Relaxed structures from a DFT study of these cases:
- a 2-atom Ag cluster on bare α-Al2O3(0001)
- a single Ag adatom on bare α-Al2O3(0001)
- a 3-atom Ag cluster on bare α-Al2O3(0001)
- a 4-atom Ag cluster on bare α-Al2O3(0001)
- a 5-atom Ag cluster on bare α-Al2O3(0001)
- a 6-atom Ag cluster on bare α-Al2O3(0001)

They can include metastable forms and reference structures, such as a clean host or a free molecule. Learned potentials proposed many of the starting structures, and made any amorphous part.

A slab (Ag2Al56O84), relaxed in PBEsol with the first 35 atoms held:
142
Lattice="12.5758 0 0 -6.2879 10.891 0 0 0 25.3" pbc="T T F"
Al 0.001 0 2
Al 8.085 1.556 2
Al 3.594 3.112 2
Al -0.897 4.668 2
Al 7.187 6.224 2
Al 2.696 7.78 2
Al -1.796 9.336 2
O 11.002 0.59 2.137
O 1.299 1.069 2.137
O 3.871 1.453 2.137
O 6.511 2.146 2.137
O 9.383 2.625 2.137
O -0.621 3.009 2.137
O 2.019 3.702 2.137
O 4.892 4.181 2.137
O 7.464 4.565 2.137
O -2.472 5.258 2.137
O 0.401 5.737 2.137
O 2.972 6.121 2.137
O 5.612 6.814 2.137
O -4.091 7.293 2.137
O -1.519 7.677 2.137
O 1.121 8.369 2.137
O 3.994 8.848 2.137
O 6.565 9.233 2.137
O -3.37 9.925 2.137
O -0.498 10.404 2.137
O 2.074 10.789 2.137
Al 5.39 1.038 3.002
Al 0.899 2.593 3.002
Al 8.984 4.149 3.002
Al 4.492 5.705 3.002
Al 0.001 7.261 3.002
Al -4.49 8.817 3.002
Al 3.594 10.373 3.002
Al 2.695 0.518 3.296
Al 10.781 2.075 3.295
Al 6.289 3.631 3.293
Al 1.797 5.187 3.296
Al -2.693 6.742 3.295
Al 5.39 8.299 3.296
Al 0.899 9.853 3.295
O 4.275 0.063 4.292
O 6.791 0.557 4.289
O 9.597 0.933 4.29
O -0.216 1.619 4.292
O 2.299 2.114 4.291
O 5.104 2.488 4.288
O 7.87 3.176 4.288
O 10.385 3.67 4.292
O 0.613 4.045 4.292
O 3.376 4.732 4.289
O 5.891 5.228 4.287
O 8.7 5.602 4.288
O -1.113 6.287 4.29
O 1.401 6.783 4.29
O 4.205 7.158 4.292
O 6.971 7.845 4.289
O -3.09 8.339 4.292
O -0.285 8.713 4.291
O 2.48 9.399 4.292
O 4.995 9.894 4.292
O -4.777 10.27 4.292
Al 0.001 0 5.192
Al 8.088 1.555 5.18
Al 3.592 3.112 5.182
Al -0.897 4.67 5.191
Al 7.187 6.226 5.179
Al 2.694 7.779 5.19
Al -1.795 9.334 5.19
Al 5.388 1.032 5.599
Al 0.897 2.594 5.6
Al 8.99 4.15 5.601
Al 4.489 5.711 5.601
Al 0.001 7.261 5.598
Al -4.49 8.819 5.599
Al 3.595 10.371 5.599
O 8.372 0.103 6.496
O 11.173 0.477 6.501
O 1.116 0.977 6.501
O 3.884 1.662 6.5
O 6.688 2.035 6.482
O 9.197 2.528 6.495
O -0.612 3.216 6.501
O 2.193 3.59 6.497
O 4.706 4.08 6.48
O 7.469 4.776 6.477
O -2.295 5.148 6.493
O 0.217 5.645 6.5
O 2.979 6.329 6.494
O 5.789 6.701 6.494
O 8.303 7.199 6.495
O -1.507 7.882 6.499
O 1.293 8.256 6.5
O 3.81 8.753 6.5
O 6.577 9.438 6.5
O -3.197 9.814 6.5
O -0.682 10.308 6.496
Al 6.289 3.632 7.42
Al 2.698 0.519 7.505
Al 10.777 2.078 7.505
Al 1.799 5.189 7.501
Al -2.693 6.739 7.5
Al 5.39 8.294 7.504
Al 0.897 9.853 7.501
Al 0 0 7.786
Al 8.087 1.553 7.77
Al 3.592 3.115 7.773
Al -0.902 4.667 7.785
Al 7.191 6.226 7.767
Al 2.698 7.777 7.784
Al -1.796 9.336 7.784
O 5.133 2.708 8.645
O 7.671 3.092 8.635
O 6.064 5.099 8.63
O 6.971 0.451 8.652
O 9.6 1.153 8.659
O -0.408 1.524 8.659
O 2.488 2.002 8.659
O -2.019 3.558 8.665
O 0.624 4.26 8.655
O 3.195 4.632 8.654
O 8.702 5.81 8.651
O -1.308 6.188 8.66
O 1.584 6.665 8.661
O 4.218 7.366 8.664
O 6.779 7.737 8.657
O -2.911 8.22 8.654
O -0.274 8.93 8.659
O 2.288 9.302 8.655
O 5.174 9.776 8.659
O -4.765 10.483 8.659
O -2.201 10.858 8.663
Al 5.392 1.032 8.841
Al 0.902 2.593 8.774
Al 0.001 7.261 8.767
Al -4.493 8.814 8.776
Al 3.593 10.375 8.774
Al 8.985 4.155 8.883
Al 4.487 5.707 8.876
Ag 6.322 3.677 10.669
Ag 6.378 3.822 13.182

A slab (Ag2Al56O84), relaxed in rev-vdW-DF2 with the first 35 atoms held:
142
Lattice="12.5758 0 0 -6.2879 10.891 0 0 0 25.3" pbc="T T F"
Al 0.001 0 2
Al 8.085 1.556 2
Al 3.594 3.112 2
Al -0.897 4.668 2
Al 7.187 6.224 2
Al 2.696 7.78 2
Al -1.796 9.336 2
O 11.002 0.59 2.137
O 1.299 1.069 2.137
O 3.871 1.453 2.137
O 6.511 2.146 2.137
O 9.383 2.625 2.137
O -0.621 3.009 2.137
O 2.019 3.702 2.137
O 4.892 4.181 2.137
O 7.464 4.565 2.137
O -2.472 5.258 2.137
O 0.401 5.737 2.137
O 2.972 6.121 2.137
O 5.612 6.814 2.137
O -4.091 7.293 2.137
O -1.519 7.677 2.137
O 1.121 8.369 2.137
O 3.994 8.848 2.137
O 6.565 9.233 2.137
O -3.37 9.925 2.137
O -0.498 10.404 2.137
O 2.074 10.789 2.137
Al 5.39 1.038 3.002
Al 0.899 2.593 3.002
Al 8.984 4.149 3.002
Al 4.492 5.705 3.002
Al 0.001 7.261 3.002
Al -4.49 8.817 3.002
Al 3.594 10.373 3.002
Al 2.695 0.518 3.303
Al 10.781 2.075 3.303
Al 6.289 3.631 3.301
Al 1.797 5.187 3.303
Al -2.693 6.742 3.303
Al 5.39 8.299 3.303
Al 0.899 9.853 3.303
O 4.274 0.063 4.302
O 6.792 0.557 4.299
O 9.598 0.934 4.3
O -0.216 1.619 4.302
O 2.3 2.113 4.301
O 5.104 2.489 4.298
O 7.869 3.175 4.298
O 10.386 3.67 4.301
O 0.614 4.046 4.302
O 3.375 4.732 4.299
O 5.892 5.227 4.298
O 8.7 5.603 4.298
O -1.114 6.287 4.3
O 1.402 6.782 4.3
O 4.206 7.16 4.301
O 6.97 7.845 4.3
O -3.09 8.338 4.301
O -0.285 8.714 4.301
O 2.478 9.399 4.302
O 4.995 9.894 4.302
O -4.776 10.27 4.302
Al 0.001 0 5.202
Al 8.088 1.555 5.192
Al 3.592 3.111 5.193
Al -0.896 4.67 5.201
Al 7.187 6.226 5.191
Al 2.694 7.78 5.201
Al -1.795 9.333 5.201
Al 5.388 1.031 5.617
Al 0.897 2.593 5.62
Al 8.991 4.15 5.619
Al 4.488 5.711 5.618
Al 0.001 7.261 5.618
Al -4.49 8.818 5.619
Al 3.595 10.371 5.619
O 8.367 0.103 6.513
O 11.175 0.483 6.517
O 1.119 0.973 6.517
O 3.881 1.661 6.519
O 6.689 2.038 6.5
O 9.199 2.528 6.515
O -0.616 3.215 6.518
O 2.195 3.594 6.514
O 4.708 4.079 6.499
O 7.467 4.775 6.497
O -2.294 5.151 6.512
O 0.22 5.641 6.517
O 2.976 6.328 6.513
O 5.789 6.703 6.514
O 8.305 7.194 6.512
O -1.512 7.882 6.516
O 1.295 8.261 6.516
O 3.813 8.75 6.517
O 6.572 9.438 6.517
O -3.195 9.818 6.516
O -0.679 10.305 6.514
Al 6.289 3.632 7.437
Al 2.697 0.519 7.521
Al 10.778 2.078 7.522
Al 1.799 5.189 7.518
Al -2.693 6.739 7.518
Al 5.39 8.296 7.521
Al 0.897 9.854 7.518
Al 0 0 7.804
Al 8.087 1.553 7.792
Al 3.592 3.114 7.794
Al -0.899 4.667 7.804
Al 7.191 6.226 7.789
Al 2.697 7.779 7.804
Al -1.797 9.335 7.803
O 6.967 0.455 8.681
O 9.599 1.149 8.689
O -0.401 1.524 8.687
O 2.485 2.005 8.689
O 5.132 2.699 8.672
O 7.678 3.097 8.663
O -2.02 3.561 8.692
O 0.624 4.255 8.684
O 3.201 4.634 8.682
O 6.056 5.103 8.658
O 8.701 5.804 8.679
O -1.302 6.189 8.689
O 1.581 6.669 8.689
O 4.216 7.363 8.691
O 6.783 7.738 8.687
O -2.915 8.223 8.684
O -0.277 8.925 8.688
O 2.293 9.304 8.684
O 5.171 9.781 8.687
O -4.768 10.477 8.687
O -2.197 10.858 8.691
Al 5.39 1.028 8.919
Al 0.903 2.593 8.868
Al 4.485 5.71 8.946
Al 0.001 7.261 8.862
Al -4.493 8.814 8.87
Al 3.593 10.376 8.868
Al 8.99 4.155 8.951
Ag 6.318 3.67 10.724
Ag 6.372 3.833 13.263

A slab (Ag3Al56O84, net moment 1 μB), relaxed in r2SCAN+rVV10 with the first 35 atoms held:
143
Lattice="12.5758 0 0 -6.2879 10.891 0 0 0 25.3" pbc="T T F"
Al 0.001 0 2
Al 8.085 1.556 2
Al 3.594 3.112 2
Al -0.897 4.668 2
Al 7.187 6.224 2
Al 2.696 7.78 2
Al -1.796 9.336 2
O 11.002 0.59 2.137
O 1.299 1.069 2.137
O 3.871 1.453 2.137
O 6.511 2.146 2.137
O 9.383 2.625 2.137
O -0.621 3.009 2.137
O 2.019 3.702 2.137
O 4.892 4.181 2.137
O 7.464 4.565 2.137
O -2.472 5.258 2.137
O 0.401 5.737 2.137
O 2.972 6.121 2.137
O 5.612 6.814 2.137
O -4.091 7.293 2.137
O -1.519 7.677 2.137
O 1.121 8.369 2.137
O 3.994 8.848 2.137
O 6.565 9.233 2.137
O -3.37 9.925 2.137
O -0.498 10.404 2.137
O 2.074 10.789 2.137
Al 5.39 1.038 3.002
Al 0.899 2.593 3.002
Al 8.984 4.149 3.002
Al 4.492 5.705 3.002
Al 0.001 7.261 3.002
Al -4.49 8.817 3.002
Al 3.594 10.373 3.002
Al 2.693 0.517 3.284
Al 10.778 2.075 3.286
Al 6.292 3.626 3.281
Al 1.793 5.186 3.283
Al -2.692 6.742 3.28
Al 5.393 8.303 3.279
Al 0.9 9.857 3.284
O 4.279 0.074 4.28
O 6.788 0.568 4.282
O 9.595 0.928 4.278
O -0.214 1.617 4.287
O 2.294 2.112 4.283
O 5.096 2.507 4.3
O 7.868 3.173 4.276
O 10.387 3.669 4.278
O 0.613 4.047 4.286
O 3.382 4.726 4.29
O 5.888 5.234 4.269
O 8.705 5.597 4.264
O -1.099 6.289 4.278
O 1.415 6.781 4.298
O 4.199 7.155 4.282
O 6.962 7.834 4.278
O -3.086 8.342 4.279
O -0.283 8.713 4.283
O 2.476 9.399 4.281
O 4.99 9.894 4.278
O -4.781 10.265 4.283
Al 7.207 6.21 5.143
Al 8.09 1.56 5.18
Al 3.568 3.101 5.191
Al -0.9 4.666 5.179
Al 2.7 7.799 5.191
Al -1.796 9.346 5.169
Al 6.281 10.884 5.182
Al 4.496 5.708 5.513
Al 5.396 1.05 5.591
Al 0.887 2.583 5.594
Al 8.989 4.137 5.612
Al 0.008 7.258 5.575
Al -4.495 8.824 5.604
Al 3.592 10.384 5.588
O 7.455 4.78 6.432
O -2.273 5.155 6.442
O 8.294 7.181 6.429
O 8.368 0.103 6.478
O 11.174 0.477 6.486
O 1.118 0.961 6.485
O 3.885 1.679 6.489
O 6.686 2.046 6.483
O 9.201 2.508 6.456
O -0.617 3.216 6.482
O 2.189 3.58 6.473
O 0.218 5.657 6.506
O 3.036 6.296 6.522
O 5.745 6.682 6.502
O -1.502 7.878 6.477
O 1.3 8.246 6.489
O 3.803 8.759 6.471
O 6.557 9.439 6.464
O -3.18 9.817 6.464
O -0.677 10.314 6.473
O 4.719 4.17 6.556
Al -2.706 6.725 7.411
Al 2.685 0.495 7.493
Al 10.765 2.087 7.493
Al 6.34 3.632 7.513
Al 1.779 5.162 7.513
Al 5.396 8.316 7.488
Al 0.903 9.87 7.481
Al 7.224 6.215 7.693
Al -1.806 9.343 7.744
Al 8.1 1.583 7.766
Al 3.583 3.093 7.797
Al -0.938 4.658 7.773
Al 2.708 7.791 7.793
Al -6.277 10.878 7.767
Al 4.479 5.686 8.225
O 8.733 5.755 8.529
O 6.974 0.461 8.624
O 9.605 1.141 8.636
O -0.403 1.514 8.631
O 2.457 1.984 8.639
O 5.126 2.698 8.632
O 7.724 3.111 8.614
O 10.514 3.568 8.613
O 0.592 4.245 8.638
O 3.185 4.63 8.606
O 6.079 5.157 8.627
O -1.322 6.206 8.648
O 1.579 6.67 8.621
O 4.243 7.348 8.591
O 6.829 7.745 8.584
O -2.945 8.223 8.582
O -0.286 8.926 8.614
O 2.297 9.313 8.635
O 5.174 9.78 8.641
O -4.763 10.429 8.629
O -2.192 10.859 8.629
Al 0.005 7.263 8.655
Al 5.397 1.039 8.771
Al 0.886 2.589 8.789
Al 3.6 10.378 8.775
Al -4.493 8.806 9.092
Al 8.987 4.149 9.169
Ag 6.918 6.296 10.657
Ag -3.08 6.996 10.703
Ag 8.764 4.591 11.724

A slab (Ag3Al56O84, net moment 1 μB), relaxed in r2SCAN+rVV10 with the first 35 atoms held:
143
Lattice="12.5758 0 0 -6.2879 10.891 0 0 0 25.3" pbc="T T F"
Al 0.001 0 2
Al 8.085 1.556 2
Al 3.594 3.112 2
Al -0.897 4.668 2
Al 7.187 6.224 2
Al 2.696 7.78 2
Al -1.796 9.336 2
O 11.002 0.59 2.137
O 1.299 1.069 2.137
O 3.871 1.453 2.137
O 6.511 2.146 2.137
O 9.383 2.625 2.137
O -0.621 3.009 2.137
O 2.019 3.702 2.137
O 4.892 4.181 2.137
O 7.464 4.565 2.137
O -2.472 5.258 2.137
O 0.401 5.737 2.137
O 2.972 6.121 2.137
O 5.612 6.814 2.137
O -4.091 7.293 2.137
O -1.519 7.677 2.137
O 1.121 8.369 2.137
O 3.994 8.848 2.137
O 6.565 9.233 2.137
O -3.37 9.925 2.137
O -0.498 10.404 2.137
O 2.074 10.789 2.137
Al 5.39 1.038 3.002
Al 0.899 2.593 3.002
Al 8.984 4.149 3.002
Al 4.492 5.705 3.002
Al 0.001 7.261 3.002
Al -4.49 8.817 3.002
Al 3.594 10.373 3.002
Al 2.698 0.514 3.283
Al 10.774 2.075 3.28
Al 6.293 3.63 3.285
Al 1.8 5.192 3.279
Al -2.696 6.744 3.282
Al 5.389 8.297 3.284
Al 0.898 9.854 3.285
O 4.276 0.066 4.283
O 6.793 0.563 4.287
O 9.598 0.928 4.277
O -0.21 1.613 4.284
O 2.303 2.121 4.287
O 5.11 2.49 4.285
O 7.876 3.173 4.282
O 10.402 3.666 4.286
O 0.607 4.039 4.274
O 3.369 4.718 4.298
O 5.883 5.226 4.281
O 8.699 5.6 4.278
O -1.111 6.297 4.265
O 1.403 6.782 4.278
O 4.198 7.151 4.281
O 6.969 7.844 4.283
O -3.098 8.349 4.277
O -0.286 8.717 4.281
O 2.482 9.4 4.277
O 4.992 9.89 4.279
O -4.784 10.284 4.298
Al 8.096 1.555 5.183
Al 3.617 3.098 5.193
Al -0.898 4.699 5.155
Al 7.187 6.218 5.173
Al 2.689 7.784 5.174
Al -1.798 9.335 5.178
Al 6.263 10.879 5.191
Al 0.898 2.592 5.498
Al 5.404 1.034 5.591
Al 8.985 4.141 5.613
Al 4.489 5.705 5.582
Al 0 7.273 5.609
Al -4.491 8.822 5.586
Al 3.583 10.367 5.589
O -2.267 5.147 6.435
O 0.214 5.624 6.441
O 8.37 0.098 6.485
O 11.171 0.464 6.472
O 1.117 1.048 6.536
O 3.893 1.663 6.475
O 6.69 2.041 6.488
O 9.207 2.506 6.462
O -0.542 3.174 6.535
O 2.13 3.562 6.53
O 4.685 4.091 6.499
O 7.459 4.779 6.455
O 2.973 6.32 6.476
O 5.777 6.702 6.478
O 8.301 7.2 6.47
O -1.526 7.894 6.455
O 1.31 8.263 6.463
O 3.809 8.746 6.477
O 6.575 9.454 6.481
O -3.2 9.82 6.485
O -0.678 10.306 6.481
Al 2.722 0.508 7.515
Al 10.753 2.063 7.512
Al 6.32 3.635 7.497
Al 1.777 5.222 7.454
Al -2.687 6.736 7.453
Al 5.381 8.288 7.48
Al 0.897 9.844 7.485
Al -0.926 4.688 7.73
Al 8.09 1.576 7.771
Al 3.607 3.107 7.8
Al 7.203 6.206 7.751
Al 2.671 7.781 7.757
Al -1.782 9.313 7.761
Al 6.268 10.874 7.797
Al 0.891 2.553 8.157
O 6.974 0.449 8.629
O 9.594 1.132 8.646
O -0.411 1.526 8.597
O 2.462 2.002 8.595
O 5.131 2.696 8.644
O 7.722 3.107 8.629
O -2.048 3.582 8.574
O 0.616 4.222 8.595
O 3.173 4.649 8.641
O 6.072 5.115 8.626
O 8.729 5.778 8.575
O -1.268 6.222 8.582
O 1.522 6.679 8.597
O 4.195 7.359 8.621
O 6.787 7.733 8.615
O -2.91 8.212 8.631
O -0.27 8.898 8.618
O 2.287 9.293 8.64
O 5.153 9.762 8.639
O -4.768 10.456 8.62
O -2.178 10.843 8.637
Al 4.495 5.704 8.723
Al 5.4 1.033 8.77
Al -4.488 8.799 8.754
Al 3.582 10.365 8.777
Al 8.997 4.158 9.105
Al -0.011 7.285 9.12
Ag 0.725 5.086 10.638
Ag -2.051 5.454 10.939
Ag -0.167 7.262 11.81

A slab (Ag3Al56O84, net moment 1 μB), relaxed in r2SCAN+rVV10 with the first 35 atoms held:
143
Lattice="12.5758 0 0 -6.2879 10.891 0 0 0 25.3" pbc="T T F"
Al 0.001 0 2
Al 8.085 1.556 2
Al 3.594 3.112 2
Al -0.897 4.668 2
Al 7.187 6.224 2
Al 2.696 7.78 2
Al -1.796 9.336 2
O 11.002 0.59 2.137
O 1.299 1.069 2.137
O 3.871 1.453 2.137
O 6.511 2.146 2.137
O 9.383 2.625 2.137
O -0.621 3.009 2.137
O 2.019 3.702 2.137
O 4.892 4.181 2.137
O 7.464 4.565 2.137
O -2.472 5.258 2.137
O 0.401 5.737 2.137
O 2.972 6.121 2.137
O 5.612 6.814 2.137
O -4.091 7.293 2.137
O -1.519 7.677 2.137
O 1.121 8.369 2.137
O 3.994 8.848 2.137
O 6.565 9.233 2.137
O -3.37 9.925 2.137
O -0.498 10.404 2.137
O 2.074 10.789 2.137
Al 5.39 1.038 3.002
Al 0.899 2.593 3.002
Al 8.984 4.149 3.002
Al 4.492 5.705 3.002
Al 0.001 7.261 3.002
Al -4.49 8.817 3.002
Al 3.594 10.373 3.002
Al 2.696 0.517 3.286
Al 10.78 2.077 3.285
Al 6.291 3.625 3.279
Al 1.792 5.187 3.284
Al -2.691 6.741 3.286
Al 5.392 8.303 3.283
Al 0.898 9.856 3.284
O 4.274 0.063 4.283
O 6.789 0.561 4.273
O 9.596 0.93 4.274
O -0.216 1.615 4.285
O 2.292 2.112 4.276
O 5.093 2.502 4.285
O 7.871 3.18 4.269
O 10.39 3.674 4.279
O 0.611 4.045 4.281
O 3.379 4.727 4.282
O 5.891 5.239 4.278
O 8.704 5.604 4.275
O -1.102 6.287 4.278
O 1.42 6.781 4.297
O 4.199 7.157 4.288
O 6.96 7.83 4.299
O -3.093 8.338 4.288
O -0.283 8.707 4.281
O 2.48 9.4 4.278
O 4.997 9.895 4.282
O -4.783 10.263 4.285
Al 8.086 1.562 5.159
Al 3.57 3.096 5.179
Al -0.897 4.672 5.182
Al 7.211 6.21 5.179
Al 2.696 7.806 5.194
Al -1.79 9.332 5.183
Al 6.286 10.889 5.185
Al 4.49 5.705 5.501
Al 5.387 1.033 5.604
Al 0.887 2.59 5.589
Al 8.999 4.145 5.608
Al 0.003 7.256 5.591
Al -4.492 8.818 5.594
Al 3.593 10.384 5.585
O 6.695 2.046 6.431
O 9.204 2.51 6.446
O 7.463 4.791 6.439
O 8.369 0.104 6.473
O 11.172 0.479 6.488
O 1.115 0.975 6.488
O 3.873 1.684 6.47
O -0.615 3.217 6.486
O 2.185 3.579 6.474
O 4.714 4.141 6.505
O -2.283 5.157 6.463
O 0.223 5.642 6.488
O 3.046 6.291 6.538
O 8.283 7.192 6.489
O -1.505 7.878 6.488
O 1.307 8.247 6.486
O 3.801 8.769 6.478
O 6.572 9.435 6.491
O -3.197 9.816 6.49
O -0.683 10.293 6.459
O 5.715 6.655 6.556
Al 6.322 3.614 7.395
Al 2.714 0.524 7.494
Al 10.76 2.092 7.484
Al 1.777 5.167 7.512
Al -2.694 6.725 7.492
Al 5.382 8.322 7.52
Al 0.885 9.876 7.475
Al 8.08 1.568 7.729
Al 0.005 0.013 7.765
Al 3.587 3.095 7.775
Al -0.926 4.664 7.767
Al 7.218 6.203 7.789
Al 2.685 7.809 7.8
Al -1.79 9.354 7.766
Al 4.467 5.738 8.174
O 7.708 3.122 8.538
O 6.944 0.475 8.585
O 9.585 1.157 8.631
O -0.41 1.531 8.633
O 2.47 2.003 8.646
O 5.136 2.668 8.591
O -2.051 3.567 8.62
O 0.602 4.248 8.639
O 3.21 4.638 8.589
O 6.033 5.1 8.604
O 8.718 5.762 8.633
O -1.302 6.19 8.639
O 1.564 6.676 8.624
O 4.214 7.378 8.608
O 6.8 7.742 8.628
O -2.912 8.228 8.626
O -0.273 8.929 8.631
O 2.283 9.334 8.639
O 5.171 9.805 8.643
O -4.762 10.48 8.632
O -2.165 10.888 8.626
Al 0.891 2.593 8.777
Al -0.01 7.266 8.759
Al -4.486 8.82 8.77
Al 3.592 10.392 8.76
Al 5.406 1.034 9.089
Al 8.986 4.132 9.113
Ag 6.166 3.804 10.485
Ag 6.626 1.404 11.508
Ag 8.514 3.459 11.69

A slab (Ag3Al56O84, net moment 1 μB), relaxed in r2SCAN+rVV10 with the first 35 atoms held:
143
Lattice="12.5758 0 0 -6.2879 10.891 0 0 0 25.3" pbc="T T F"
Al 0.001 0 2
Al 8.085 1.556 2
Al 3.594 3.112 2
Al -0.897 4.668 2
Al 7.187 6.224 2
Al 2.696 7.78 2
Al -1.796 9.336 2
O 11.002 0.59 2.137
O 1.299 1.069 2.137
O 3.871 1.453 2.137
O 6.511 2.146 2.137
O 9.383 2.625 2.137
O -0.621 3.009 2.137
O 2.019 3.702 2.137
O 4.892 4.181 2.137
O 7.464 4.565 2.137
O -2.472 5.258 2.137
O 0.401 5.737 2.137
O 2.972 6.121 2.137
O 5.612 6.814 2.137
O -4.091 7.293 2.137
O -1.519 7.677 2.137
O 1.121 8.369 2.137
O 3.994 8.848 2.137
O 6.565 9.233 2.137
O -3.37 9.925 2.137
O -0.498 10.404 2.137
O 2.074 10.789 2.137
Al 5.39 1.038 3.002
Al 0.899 2.593 3.002
Al 8.984 4.149 3.002
Al 4.492 5.705 3.002
Al 0.001 7.261 3.002
Al -4.49 8.817 3.002
Al 3.594 10.373 3.002
Al 2.698 0.516 3.284
Al 10.782 2.079 3.282
Al 6.289 3.632 3.283
Al 1.795 5.185 3.283
Al -2.694 6.744 3.284
Al 5.395 8.294 3.28
Al 0.894 9.855 3.282
O 4.289 0.067 4.275
O 6.808 0.561 4.294
O 9.589 0.933 4.285
O -0.227 1.607 4.295
O 2.295 2.115 4.282
O 5.105 2.49 4.283
O 7.869 3.179 4.277
O 10.385 3.671 4.28
O 0.607 4.039 4.282
O 3.377 4.732 4.285
O 5.89 5.233 4.279
O 8.697 5.597 4.274
O -1.111 6.284 4.281
O 1.401 6.778 4.282
O 4.196 7.166 4.292
O 6.969 7.842 4.274
O -3.086 8.34 4.277
O -0.284 8.712 4.279
O 2.482 9.395 4.283
O 4.99 9.904 4.277
O -4.772 10.269 4.272
Al 8.088 1.582 5.19
Al 3.592 3.107 5.178
Al -0.902 4.666 5.18
Al 7.194 6.227 5.171
Al 2.675 7.771 5.186
Al -1.794 9.339 5.179
Al -6.265 10.876 5.177
Al 3.592 10.373 5.509
Al 5.393 1.033 5.59
Al 0.891 2.59 5.59
Al 8.983 4.161 5.589
Al 4.493 5.704 5.58
Al -0.011 7.258 5.588
Al -4.474 8.814 5.612
O 8.298 7.177 6.449
O 6.563 9.456 6.434
O -3.174 9.827 6.449
O 8.429 0.071 6.532
O 11.107 0.435 6.548
O 1.096 0.966 6.476
O 3.88 1.66 6.478
O 6.697 2.028 6.481
O 9.191 2.542 6.472
O -0.619 3.211 6.484
O 2.19 3.588 6.477
O 4.706 4.091 6.48
O 7.468 4.776 6.474
O -2.298 5.15 6.481
O 0.217 5.638 6.48
O 2.996 6.341 6.499
O 5.78 6.707 6.469
O -1.511 7.884 6.476
O 1.293 8.245 6.471
O 3.814 8.799 6.51
O -0.672 10.309 6.481
Al 5.44 8.302 7.419
Al 2.69 0.489 7.487
Al 10.771 2.097 7.512
Al 6.29 3.645 7.476
Al 1.789 5.181 7.482
Al -2.711 6.765 7.486
Al 0.875 9.84 7.507
Al 8.077 1.583 7.793
Al 3.587 3.1 7.755
Al -0.904 4.679 7.76
Al 7.202 6.25 7.755
Al 2.682 7.777 7.784
Al -1.827 9.33 7.763
Al -6.251 10.87 7.784
Al 3.573 10.407 8.212
O 6.952 0.457 8.621
O 9.603 1.159 8.606
O -0.39 1.515 8.622
O 2.467 1.994 8.62
O 5.113 2.703 8.62
O 7.677 3.106 8.635
O -2.019 3.578 8.639
O 0.617 4.248 8.624
O 3.187 4.629 8.622
O 6.074 5.136 8.616
O 8.703 5.817 8.632
O -1.304 6.198 8.628
O 1.567 6.667 8.637
O 4.232 7.363 8.64
O 6.818 7.796 8.574
O -2.955 8.236 8.597
O -0.295 8.916 8.632
O 2.303 9.314 8.592
O 5.14 9.769 8.596
O -4.75 10.424 8.602
O -2.197 10.86 8.629
Al 5.381 1.043 8.779
Al 0.897 2.59 8.783
Al 8.982 4.163 8.795
Al 4.49 5.689 8.752
Al -0.009 7.263 8.792
Al -4.47 8.815 9.187
Ag 5.302 8.525 10.547
Ag -4.89 8.688 11.763
Ag 5.452 7.914 13.08
